Relaxed crystal structures

MgCo2Sn (Fm-3m), relaxed in PBE:
{"group": "Fm-3m", "cell": {"a": 6.114}, "sites": [["Mg", "4b", 0.5, 0.5, 0.5], ["Co", "8c", 0.25, 0.25, 0.25], ["Sn", "4a", 0, 0, 0]]}
